Relaxed surfaces of SrPtAl6Ni6O18 (R-3)

Miller indices refer to the conventional cell with roughly a = 12.4 Å, c = 6.9 Å. A slab's termination, or an adsorbate's site, needn't be the most stable one. Unless it was free, the lattice is the bulk crystal's, which may come from another functional.

A (02-21) slab (24 Al, 24 Ni, 72 O, 4 Pt and 4 Sr atoms), relaxed in r2SCAN with the first 64 atoms held:
128
Lattice="8.525 0 0 -0.5609 8.5066 0 0 0 31.8292" pbc="T T F"
O 8.048 1.668 11.943
Ni 1.517 2.075 12.048
O 6.182 7.601 11.965
Sr 4.823 5.152 12.159
Ni -0.395 8.229 12.27
O 2.16 0.13 12.375
O 3.465 2.703 12.352
Ni 3.974 0.841 12.916
O 0.313 6.457 12.941
O 7.198 3.757 13.109
Al 2.12 6.915 13.081
Ni 0.578 4.476 13.34
O 5.958 1.203 13.405
O 3.82 7.466 13.617
O 2.469 5.066 13.685
Al 7.709 1.936 13.762
O 1.053 2.555 13.945
Al 5.688 7.918 13.853
O 8.099 0.09 14.196
Pt 2.973 3.175 14.28
O 6.372 6.26 14.364
O 4.892 3.795 14.615
Al -0.303 6.939 14.707
Al 6.761 4.414 14.798
O 3.476 1.284 14.875
O 1.565 7.391 14.943
Ni 5.368 1.874 15.22
O -0.013 5.147 15.155
O 7.272 2.593 15.452
Al 3.264 7.941 15.479
Ni 1.971 5.509 15.644
O 5.071 8.4 15.619
O 2.48 3.647 16.208
O 3.785 6.22 16.185
Ni 5.78 6.628 16.291
Sr 1.122 1.198 16.401
Ni 4.428 4.275 16.512
O 6.422 4.682 16.618
O 7.728 7.256 16.595
O 5.136 2.503 17.184
Ni -0.288 5.394 17.159
Al 6.944 2.962 17.324
O 2.936 8.31 17.351
Ni 5.401 0.522 17.583
O 1.695 5.756 17.648
O 7.293 1.112 17.928
O 0.118 3.512 17.86
Al 3.447 6.489 18.005
Al 1.986 3.964 18.096
O 5.315 7.107 18.188
O 3.836 4.643 18.439
Pt 7.235 7.728 18.523
O 2.67 2.306 18.607
O 0.63 8.348 18.858
Al 3.059 0.46 19.041
Al 4.52 2.985 18.95
O 7.738 5.837 19.118
O 6.388 3.437 19.186
O 4.811 1.193 19.398
Ni 1.105 6.427 19.463
Al 8.087 3.987 19.722
O 3.009 7.146 19.694
Ni 6.794 1.555 19.887
O 1.369 4.446 19.862
O 3.519 5.299 7.622
Ni 5.345 5.695 7.818
O 1.845 2.808 7.866
Ni 3.545 3.476 7.94
O 6.161 3.946 7.924
O 7.083 6.643 8.084
Sr 0.765 0.536 8.275
Ni 7.797 4.827 8.579
O 4.548 1.979 8.683
O 2.394 7.74 8.913
Ni 4.771 0.008 8.999
Al 6.294 2.507 8.992
O 1.145 5.192 9.132
O 6.672 0.575 9.254
Al 2.829 5.929 9.251
O 8.067 2.911 9.411
O 4.761 6.606 9.464
Al 1.413 3.397 9.564
O 3.264 4.013 9.892
Pt 6.647 7.152 9.964
O 2.12 1.668 10.192
O 0.05 7.738 10.385
Al 3.908 2.387 10.479
O 7.182 5.272 10.538
Al 2.036 8.298 10.617
O 5.811 2.88 10.752
O 4.307 0.597 10.898
Ni 0.577 5.834 10.944
O 2.492 6.532 11.213
Al 7.554 3.401 11.251
Ni 6.242 0.943 11.395
O 0.817 3.859 11.375
O 6.763 8.23 20.428
O 0.083 2.29 20.527
Sr 5.4 5.611 20.546
Ni 2.157 2.751 20.595
O 4.103 3.335 20.679
Ni 0.695 0.357 20.766
O 2.719 0.732 20.899
Ni 4.542 1.581 21.364
O 7.673 4.487 21.52
O 0.881 7.095 21.462
Al 2.695 7.494 21.491
Ni 1.059 5.094 21.82
O 6.48 1.777 21.942
O 4.274 8.149 22.146
O 2.961 5.761 22.232
Al 8.339 2.488 22.376
O 1.57 3.279 22.451
Al 6.714 0.011 22.617
O 0.046 0.627 22.795
O 6.846 6.849 22.933
Pt 3.429 3.953 23.052
Al 0.137 7.468 23.09
Al 7.207 5.012 23.22
O 5.443 4.365 23.419
O 4.037 2.113 23.572
Al 4.201 0.356 23.728
Ni 5.86 2.573 23.736
O 7.582 3.265 23.838
O 0.371 5.804 23.775
O 2.124 7.913 23.754
Ni 2.298 5.94 24.057
O 5.92 0.623 24.205

A (3-1-21) slab (36 Al, 36 Ni, 108 O, 6 Pt and 6 Sr atoms), relaxed in r2SCAN:
192
Lattice="11.6529 0 0 -0.8206 15.0638 0 0 0 26.3656" pbc="T T F"
O 2.444 12.012 7.669
O 3.028 4.658 7.759
Ni 1.457 5.722 7.942
Ni 1.135 13.252 7.912
Sr 5.34 5.37 8.17
O 2.108 7.447 8.425
O 1.718 15.01 8.424
O -0.313 6.705 8.453
O -0.702 14.253 8.462
Ni 10.089 0.139 8.6
Ni 9.647 7.665 8.592
O 5.752 0.571 8.672
O 5.323 7.911 8.749
O 8.515 1.369 8.78
O 8.04 8.843 8.767
Ni 3.869 1.287 8.891
Ni 3.427 8.76 8.933
Al 0.603 8.321 9.039
O 10.658 9.258 9.05
Al 1.043 0.782 9.053
O 11.12 1.737 9.065
Al 6.238 9.514 9.148
Al 6.768 1.962 9.154
O 2.131 2.255 9.265
O 4.865 3.03 9.304
O 1.699 9.756 9.292
O 4.484 10.385 9.314
O 7.657 3.643 9.429
Al 9.626 2.639 9.521
Al 9.13 10.182 9.507
O 7.33 11.076 9.528
Pt 2.692 11.487 9.533
Pt 3.05 3.975 9.628
O 10.113 4.334 9.767
O 1.284 5.003 9.814
O 9.717 11.863 9.761
O 0.923 12.526 9.815
O 3.695 13.201 10.099
Al 10.868 13.311 10.109
Al 8.443 5.116 10.21
O 4.114 5.705 10.157
Al 11.261 5.8 10.152
Al 8.012 12.65 10.187
Al 4.838 14.654 10.227
O 9.488 6.638 10.291
Ni 2.022 14.232 10.335
O 9.079 14.172 10.287
O 6.86 6.205 10.415
Ni 2.407 6.714 10.366
O 6.465 13.761 10.458
Al 5.277 7.288 10.555
O 1.014 0.014 10.729
Ni 8.35 0.39 10.732
O 0.579 7.534 10.719
Ni 7.945 7.915 10.703
O 4.177 0.619 10.874
O 6.667 1.458 10.872
O 3.7 8.181 10.949
O 6.222 8.933 10.875
O 9.332 2.102 11.247
O 8.914 9.601 11.243
Ni 4.909 2.437 11.307
Ni 4.472 9.995 11.322
Sr 0.214 10.352 11.427
Sr 0.591 2.783 11.534
Ni 7.536 3.081 11.57
Ni 7.131 10.594 11.57
O 3.136 3.392 11.672
O 2.721 10.945 11.703
O 8.375 4.872 12.015
O 7.967 12.406 12.005
O 5.91 4.13 12.122
Ni 4.109 5.085 12.122
O -0.218 5.496 12.085
O 5.507 11.653 12.108
Ni 3.714 12.636 12.073
O -0.613 13.019 12.074
O 2.501 6.35 12.362
Ni 9.665 6.392 12.414
O 5.244 6.8 12.44
Al 6.362 13.347 12.411
O 2.108 13.899 12.36
Ni 9.252 13.924 12.387
Al 6.796 5.799 12.467
Al 0.785 7.176 12.51
O 4.819 14.316 12.493
Al 0.399 14.709 12.499
O 7.943 7.376 12.687
O 7.537 14.912 12.702
Al 4.051 0.272 12.786
O 11.101 0.548 12.866
Al 3.582 7.807 12.853
O 10.692 8.084 12.867
O 2.272 1.192 13.056
O 1.854 8.722 13.051
Pt 9.355 1.557 13.183
Pt 8.945 9.089 13.183
O 4.785 1.922 13.309
O 4.383 9.456 13.314
O 7.609 2.566 13.5
O 7.197 10.094 13.498
Al 2.655 10.371 13.513
Al 3.007 2.842 13.58
O 10.353 3.266 13.664
O 9.946 10.802 13.678
Al 5.837 3.469 13.866
O 1.418 3.862 13.873
Al 5.452 11.002 13.856
O 0.993 11.378 13.925
Al -0.559 12.379 13.899
O 4.129 4.279 14.006
Ni 8.638 4.254 13.979
Al -0.125 4.831 13.954
O 3.736 11.828 14.003
Ni 8.225 11.786 13.952
Ni 2.128 13.093 14.244
O 0.326 14.048 14.244
O 6.85 5.159 14.291
Ni 2.523 5.542 14.293
O 0.73 6.525 14.258
O 6.455 12.682 14.28
O 9.923 5.772 14.361
O 9.514 13.305 14.35
O 3.515 7.233 14.663
O 3.1 14.786 14.693
Ni 11.175 0.033 14.796
Sr 6.466 0.331 14.832
Ni 10.759 7.584 14.796
Sr 6.023 7.826 14.939
Ni 1.764 8.183 15.044
Ni 2.149 0.677 15.058
O 9.378 1.012 15.119
O 8.975 8.577 15.122
O 2.537 9.997 15.416
O 0.391 1.656 15.493
O 2.881 2.496 15.491
O 0.015 9.245 15.49
Ni 10.36 2.724 15.633
O 6.043 3.1 15.637
O 5.658 10.644 15.646
Ni 9.944 10.263 15.663
Al 0.959 10.89 15.811
O -0.228 4.417 15.908
Ni 4.214 3.946 16.03
Ni 3.83 11.464 15.999
O -0.623 11.973 15.951
Al 1.399 3.524 16.139
O 8.811 4.006 16.079
O 8.402 11.539 16.075
Al 9.877 5.528 16.179
Al 6.629 12.378 16.214
O 2.123 12.473 16.209
Al 9.447 13.062 16.155
Al 7.022 4.867 16.257
O 2.542 4.977 16.267
O 5.314 5.652 16.551
O 8.172 6.315 16.605
O 4.953 13.175 16.552
O 7.777 13.844 16.598
Pt 3.187 14.203 16.737
Al 9.084 0.475 16.844
Pt 3.545 6.691 16.832
O 10.56 7.102 16.837
Al 8.759 7.996 16.858
O 10.233 14.535 16.937
O 2.192 0.084 17.061
O 4.926 0.859 17.101
O 1.753 7.793 17.052
O 4.538 8.421 17.073
Al 0.29 1.152 17.211
Al -0.001 8.664 17.218
O 7.59 1.377 17.301
Al 6.014 2.332 17.312
O 7.232 8.92 17.316
Al 5.633 9.857 17.327
Ni 2.81 9.418 17.432
Ni 3.188 1.828 17.475
O 10.195 1.745 17.586
O 9.849 9.335 17.599
O 0.913 10.267 17.617
O 1.305 2.543 17.693
Ni 8.622 2.975 17.766
Ni 8.242 10.513 17.774
O 4.519 3.168 17.941
O 6.939 3.925 17.904
O 4.129 10.731 17.941
O 6.55 11.473 17.913
Sr 0.897 12.808 18.195
Ni 4.78 12.456 18.424
Ni 5.102 4.926 18.454
O 3.209 13.52 18.606
O 3.793 6.166 18.697

A (02-21) slab (24 Al, 24 Ni, 72 O, 4 Pt and 4 Sr atoms, net moment 2 μB), relaxed in r2SCAN with the first 66 atoms held:
128
Lattice="8.525 0 0 -0.5609 8.5066 0 0 0 32.3936" pbc="T T F"
O 8.048 1.668 11.943
Ni 1.517 2.075 12.048
O 6.182 7.601 11.965
Sr 4.823 5.152 12.159
Ni -0.395 8.229 12.27
O 2.16 0.13 12.375
O 3.465 2.703 12.352
Ni 3.974 0.841 12.916
O 0.313 6.457 12.941
O 7.198 3.757 13.109
Al 2.12 6.915 13.081
Ni 0.578 4.476 13.34
O 5.958 1.203 13.405
O 3.82 7.466 13.617
O 2.469 5.066 13.685
Al 7.709 1.936 13.762
O 1.053 2.555 13.945
Al 5.688 7.918 13.853
O 8.099 0.09 14.196
Pt 2.973 3.175 14.28
O 6.372 6.26 14.364
O 4.892 3.795 14.615
Al -0.303 6.939 14.707
Al 6.761 4.414 14.798
O 3.476 1.284 14.875
O 1.565 7.391 14.943
Ni 5.368 1.874 15.22
O -0.013 5.147 15.155
O 7.272 2.593 15.452
Al 3.264 7.941 15.479
Ni 1.971 5.509 15.644
O 5.071 8.4 15.619
O 2.48 3.647 16.208
O 3.785 6.22 16.185
Ni 5.78 6.628 16.291
Sr 1.122 1.198 16.401
Ni 4.428 4.275 16.512
O 6.422 4.682 16.618
O 7.728 7.256 16.595
O 5.136 2.503 17.184
Ni -0.288 5.394 17.159
Al 6.944 2.962 17.324
O 2.936 8.31 17.351
Ni 5.401 0.522 17.583
O 1.695 5.756 17.648
O 7.293 1.112 17.928
O 0.118 3.512 17.86
Al 3.447 6.489 18.005
Al 1.986 3.964 18.096
O 5.315 7.107 18.188
O 3.836 4.643 18.439
Pt 7.235 7.728 18.523
O 2.67 2.306 18.607
O 0.63 8.348 18.858
Al 3.059 0.46 19.041
Al 4.52 2.985 18.95
O 7.738 5.837 19.118
O 6.388 3.437 19.186
O 4.811 1.193 19.398
Ni 1.105 6.427 19.463
Al 8.087 3.987 19.722
O 3.009 7.146 19.694
Ni 6.794 1.555 19.887
O 1.369 4.446 19.862
O 0.084 2.267 20.428
O 6.742 8.2 20.451
O 3.539 5.483 7.525
Ni 5.381 5.936 7.741
Ni 4.067 3.762 7.993
O 6.067 4.015 7.969
O 7.158 6.66 8.108
Sr 0.56 0.312 8.288
O 4.504 2.028 8.642
O 6.695 0.743 8.718
Ni 7.773 4.858 8.656
Ni 4.801 0.068 8.911
Al 6.343 2.479 8.901
O 2.371 7.776 8.896
O 1.202 5.152 9.083
Al 2.865 6.002 9.165
O 8.198 2.947 9.289
O 4.738 6.673 9.454
Al 1.448 3.499 9.789
O 3.306 4.055 9.872
Pt 6.628 7.18 9.994
O 2.106 1.778 10.074
Al 3.931 2.382 10.393
O 0.089 7.732 10.411
O 7.24 5.094 10.622
Al 2.032 8.273 10.603
O 5.862 2.785 10.69
O 4.284 0.609 10.859
Ni 0.565 5.839 10.951
O 2.482 6.536 11.216
Al 7.536 3.403 11.264
Ni 6.228 0.909 11.398
O 0.838 3.858 11.444
Ni 2.1 2.703 20.544
Sr 5.463 5.741 20.571
Ni 0.696 0.338 20.754
O 4.051 3.324 20.784
O 2.718 0.72 20.885
Ni 4.549 1.503 21.349
O 0.87 7.068 21.418
O 7.723 4.44 21.507
Al 2.684 7.459 21.52
Ni 1.087 5.088 21.839
O 6.507 1.764 21.901
O 4.314 8.092 22.096
O 2.969 5.728 22.233
Al 8.346 2.491 22.324
O 1.599 3.246 22.389
Al 6.182 8.495 22.566
O 0.058 0.62 22.754
Pt 3.53 3.875 22.82
O 6.847 6.825 22.866
Al 0.164 7.464 23.056
O 5.496 4.301 23.221
Al 7.252 5.007 23.195
O 4.11 2.044 23.38
O 2.118 7.918 23.593
Al 4.234 0.291 23.681
Ni 5.901 2.538 23.675
O 0.361 5.816 23.746
O 7.608 3.251 23.814
O 5.943 0.595 24.162
Ni 2.303 5.954 24.207
O 3.11 4.43 24.638

A (10-11) slab (24 Al, 24 Ni, 72 O, 4 Pt and 4 Sr atoms), relaxed in r2SCAN with the first 46 atoms held:
128
Lattice="8.525 0 0 0 12.4465 0 0 0 26.9988" pbc="T T F"
O 3.836 3.909 11.466
O 8.099 10.132 11.466
Al 1.986 3.178 11.678
Al 6.248 9.402 11.678
Al 6.944 1.919 11.797
O 0.118 2.687 11.814
Al 2.681 8.142 11.797
O 4.38 8.91 11.814
O 5.136 1.488 12.007
O 0.874 7.711 12.007
Sr 1.122 0 12.324
Sr 5.384 6.223 12.324
O 1.369 4.735 12.642
O 5.632 10.959 12.642
O 6.388 3.536 12.835
O 2.125 9.759 12.835
Al 8.087 4.304 12.852
Al 3.825 10.527 12.852
Al 4.52 3.045 12.97
Al 0.258 9.268 12.97
O 2.67 2.314 13.182
O 6.932 8.537 13.182
O 7.293 0.977 13.499
O 3.03 7.201 13.499
Ni 5.401 0.311 13.649
Ni 1.138 6.534 13.649
O 7.759 5.85 13.97
O 3.497 12.074 13.97
O 4.026 4.564 14.135
O 8.289 10.787 14.135
Ni 2.078 3.897 14.341
Ni 6.34 10.12 14.341
O 4.811 2.039 14.519
O 0.084 3.527 14.542
O 0.548 8.262 14.519
O 4.346 9.75 14.542
Ni 6.794 2.637 14.63
Ni 2.532 8.861 14.63
Al 3.059 1.259 14.759
Al 7.322 7.483 14.759
O 1.191 0.682 15.046
O 5.453 6.905 15.046
Pt 7.796 0 15.224
Pt 3.533 6.223 15.224
O 1.614 5.541 15.402
O 5.876 11.764 15.402
O 2.32 1.003 7.82
Ni 0.538 0.405 7.911
Ni 4.894 6.623 8.076
O 7.467 4.69 8.328
O 3.071 5.953 8.257
O 7.286 12.162 8.273
O 3.241 10.854 8.403
Ni 5.769 3.927 8.59
Ni 1.496 10.143 8.582
O 8.433 2.078 8.663
O 4.238 8.28 8.669
Ni 1.95 2.656 8.773
Ni 6.22 8.809 8.838
O 3.93 3.383 8.884
O 8.16 9.582 8.875
Al 2.605 7.4 9.146
Al 6.91 1.194 9.157
Pt 7.132 6.366 9.309
O 0.579 7.07 9.336
Pt 2.921 0.044 9.447
O 4.826 0.815 9.401
O 5.292 5.538 9.635
O 1.023 11.756 9.583
Al 3.405 4.936 9.783
Al 7.675 11.158 9.773
Ni 8.185 3.682 9.916
Ni 3.966 9.844 9.922
O 6.394 2.7 10.072
O 1.7 4.204 10.062
O 2.157 8.926 10.061
O 5.958 10.425 10.074
Ni 4.399 2.345 10.383
Ni 0.147 8.564 10.376
O 2.443 1.758 10.538
O 6.713 7.983 10.552
O 7.277 0.358 10.777
O 2.994 6.584 10.764
Ni 1.023 5.885 10.992
Ni 5.345 12.114 11.006
O 3.48 11.436 11.199
O 7.755 5.155 11.265
Al 8.217 4.933 15.712
Al 3.987 11.179 15.658
Ni 4.647 3.602 15.773
O 6.94 8.979 15.802
O 2.718 2.733 15.881
O 6.478 4.259 15.875
Ni 0.241 9.738 15.854
Ni 5.052 8.544 16.131
Ni 0.634 2.402 16.217
O 2.26 10.428 16.167
O 7.362 1.613 16.273
O 3.152 7.873 16.278
O 7.76 6.579 16.376
O 3.509 0.361 16.484
Ni 5.916 5.898 16.843
O 4.061 5.243 16.937
O 8.221 11.523 16.969
Ni 1.557 12.19 16.957
O 4.504 10.462 17.328
Al 3.148 1.863 17.358
O 0.247 4.145 17.385
Sr 6.003 0.269 17.773
O 0.393 8.848 17.808
Al 7.698 7.564 17.853
Al 2.754 9.974 17.921
O 4.637 2.459 17.974
O 5.952 7.874 17.993
O 1.578 1.749 18.091
Sr 2.237 6.687 18.313
Al 4.405 4.164 18.414
Al 8.397 10.433 18.418
Al 5.291 9.38 18.613
O 5.948 4.882 18.739
O 1.547 11.045 18.683
Al 1.231 3.369 18.794
Al 7.682 4.796 18.93
O 2.768 4.22 19.028
O 8.348 6.421 18.991
O 3.598 8.918 19.049
O 6.731 10.394 19.029
O 8.488 3.63 19.906
